Relaxed surfaces of Cu3MnGa2Se6 (Fdd2)

Miller indices refer to the conventional cell with roughly a = 7.9 Å, b = 23.8 Å, c = 11.2 Å. A slab's termination, or an adsorbate's site, needn't be the most stable one. Unless it was free, the lattice is the bulk crystal's, which may come from another functional.

A (010) slab (6 Cu, 4 Ga, 2 Mn and 12 Se atoms, net moment 8 μB), relaxed in r2SCAN:
24
Lattice="6.8579 0 0 -2.2945 6.4627 0 0 0 24.3462" pbc="T T F"
Se 5.653 0.817 6.983
Se 1.096 4.027 7.01
Ga 1.386 6.223 7.722
Cu -0.863 3.008 7.778
Cu 2.159 3.361 9.041
Mn 6.777 0.09 9.093
Se 2.26 0.933 9.222
Se 4.476 4.05 9.24
Se 1.061 4.115 11.123
Cu 3.373 0.089 11.174
Se 5.647 0.848 11.223
Ga 5.606 3.268 11.227
Se 2.218 0.848 13.124
Ga 2.177 3.268 13.119
Cu 6.802 0.089 13.172
Se 4.49 4.115 13.223
Se 5.689 0.933 15.124
Se 1.047 4.05 15.106
Mn 3.348 0.09 15.254
Cu 5.588 3.361 15.305
Cu 2.566 3.008 16.568
Ga -2.043 6.223 16.624
Se 4.525 4.027 17.337
Se 2.224 0.817 17.363

A (111) slab (12 Cu, 8 Ga, 4 Mn and 24 Se atoms, net moment 16.1 μB), relaxed in r2SCAN with the first 18 atoms held:
48
Lattice="6.8579 0 0 -2.2817 12.3348 0 0 0 26.4029" pbc="T T F"
Mn 1.153 4.055 10.974
Se -1.114 8.019 11.237
Cu 4.575 5.944 11.467
Se 2.237 10.03 11.738
Cu 1.146 7.919 12.004
Se -1.148 12.002 12.269
Mn 4.582 9.799 12.533
Se 4.595 1.534 12.797
Ga 1.126 11.744 13.026
Se 1.148 3.418 13.377
Cu 0.021 1.32 13.593
Se 4.588 5.309 13.811
Cu 3.419 3.205 14.103
Se 1.159 7.281 14.346
Ga 0.029 5.135 14.653
Se 4.577 9.133 14.928
Ga 3.458 7.006 15.161
Se 1.166 11.051 15.38
Se 3.297 5.502 6.764
Se -0.128 7.039 7.574
Se 3.366 9.069 8.089
Cu 2.935 3.84 8.229
Cu 5.132 5.319 8.179
Ga 2.192 6.958 8.351
Se -0.035 10.822 8.658
Ga -1.213 8.747 8.897
Se 5.71 0.389 9.061
Cu 2.199 10.709 9.416
Se 2.303 2.22 9.691
Cu 1.044 0.077 9.881
Se 5.672 4.23 10.19
Ga 4.627 2.019 10.362
Se 2.306 6.256 10.722
Mn 5.637 2.519 15.685
Se 0.04 0.436 15.805
Cu -0.004 8.892 15.818
Cu 3.433 10.758 16.342
Se 3.34 2.56 16.508
Ga 2.276 0.426 16.701
Se -0.167 4.437 16.963
Cu 2.158 4.464 17.029
Cu 5.567 6.392 17.503
Se 3.239 6.464 17.514
Mn 2.161 8.743 17.563
Se -0.192 8.294 18.22
Ga -1.364 10.332 18.547
Se 3.209 10.606 18.76
Se -0.018 12.168 18.985

A (131) slab (18 Cu, 12 Ga, 6 Mn and 36 Se atoms, net moment 24 μB), relaxed in r2SCAN with the first 30 atoms held:
72
Lattice="6.8579 0 0 0.0128 15.3519 0 0 0 28.7611" pbc="T T F"
Cu 1.155 0.542 11.58
Cu 5.7 5.685 11.599
Cu 3.427 10.845 11.595
Se 2.268 2.582 12.151
Se 0.011 7.727 12.187
Se 4.519 12.882 12.21
Ga 4.543 2.117 12.802
Mn 6.864 12.348 12.843
Ga 2.311 7.225 12.885
Se 5.654 4.163 13.445
Se 3.44 9.311 13.477
Se 1.134 14.468 13.496
Mn 1.14 3.652 14.095
Ga 5.74 8.728 14.109
Ga 3.408 13.925 14.084
Se 4.582 0.608 14.738
Se 2.302 5.742 14.786
Se 6.859 10.766 14.761
Cu 4.562 5.177 15.314
Cu 0.008 0.089 15.378
Cu 2.272 10.3 15.357
Se 5.731 7.167 15.946
Se 1.135 2.093 16.033
Se 3.448 12.335 15.953
Cu 3.406 1.604 16.61
Cu 1.133 6.764 16.607
Cu 5.731 11.813 16.591
Se 4.575 3.646 17.198
Se 2.225 8.801 17.222
Se 6.845 13.853 17.163
Se 6.755 1.594 7.199
Se 4.575 6.529 7.167
Se 2.374 11.858 7.233
Se 3.473 3.333 8.341
Se 1.099 8.309 8.274
Se 5.812 13.46 8.347
Mn 1.929 1.447 8.422
Ga 6.529 6.465 8.367
Ga 4.326 11.639 8.462
Ga 5.65 2.619 8.993
Mn 3.409 7.682 8.971
Ga 1.176 12.786 9.063
Se 0.068 4.611 9.827
Se 4.641 9.741 9.834
Se 2.35 14.816 9.818
Cu 0.108 9.221 10.234
Cu 2.426 4.117 10.306
Cu 4.655 14.337 10.286
Se 5.725 1.074 10.949
Se 3.425 6.189 11.013
Se 1.164 11.252 10.952
Ga 2.246 13.382 17.795
Ga 6.855 3.101 17.9
Mn 4.538 8.183 17.93
Se 3.466 0.018 18.404
Se 1.224 5.166 18.444
Se 5.679 10.356 18.484
Ga 1.109 9.804 19.139
Ga 3.505 4.56 19.228
Mn 5.76 14.727 19.277
Se 0.173 1.512 19.728
Se 2.353 11.874 19.707
Se 4.759 6.551 19.837
Cu 2.616 1.507 19.97
Cu 0.37 6.718 19.964
Cu 4.884 11.934 20.016
Cu 2.864 7.579 20.525
Cu 5.064 2.186 20.611
Cu 0.442 12.756 20.627
Se 0.974 8.597 21.195
Se 3.234 3.319 21.264
Se 5.414 13.643 21.464
